Relaxed structures from a DFT study of the gas-phase oxidative addition PtCl2(CO)2 + CH3CH2I → Pt(C2H5)Cl2I(CO)2

They can include metastable forms and fragments. Learned potentials proposed many of the starting structures.

A free molecule (4 C, 2 Cl, 5 H, 1 I, 2 O and 1 Pt atoms, singlet), relaxed in ωB97X-D3(BJ):
15
pbc="F F F"
Pt 0.161 -0.805 0.526
C 0.372 0.303 -1.225
H -0.065 -0.369 -1.973
H 1.456 0.364 -1.377
C -0.287 1.666 -1.223
H -0.111 2.147 -2.2
H 0.137 2.33 -0.453
H -1.377 1.597 -1.089
C 0.103 -2.254 2.177
O 0.15 -3.091 2.923
C -0.911 0.552 1.374
O -1.554 1.322 1.884
Cl -1.807 -1.741 -0.343
Cl 1.466 -2.384 -0.524
I 2.268 0.363 1.523

The reactants' complex (4 C, 2 Cl, 5 H, 1 I, 2 O and 1 Pt atoms, singlet), relaxed in ωB97X-D3(BJ):
15
pbc="F F F"
Pt -0.951 1.638 -0.866
C -2.271 0.623 -1.796
O -3.06 0.004 -2.315
C -0.028 2.334 -2.383
O 0.546 2.756 -3.258
Cl 0.572 2.818 0.373
Cl -1.972 0.879 1.039
C 0.477 -1.869 1.672
H 0.778 -2.906 1.46
H -0.588 -1.751 1.426
H 0.597 -1.687 2.753
C 1.325 -0.873 0.906
H 2.397 -0.977 1.112
H 1.024 0.166 1.083
I 1.155 -1.154 -1.205
